Relaxed crystal structures

Nb2C3 (R-3m), relaxed in r2SCAN:
{"group": "R-3m", "cell": {"a": 3.175, "c": 19.571}, "sites": [["C", "3a", 0, 0, 0], ["Nb", "6c", 0, 0, 0.2712], ["C", "6c", 0, 0, 0.4663]]}

Nb7C8 (Fm-3m), relaxed in r2SCAN:
{"group": "Fm-3m", "cell": {"a": 8.911}, "sites": [["Nb", "4b", 0.5, 0.5, 0.5], ["Nb", "24d", 0, 0.25, 0.25], ["C", "24e", 0.254, 0, 0], ["C", "8c", 0.25, 0.25, 0.25]]}
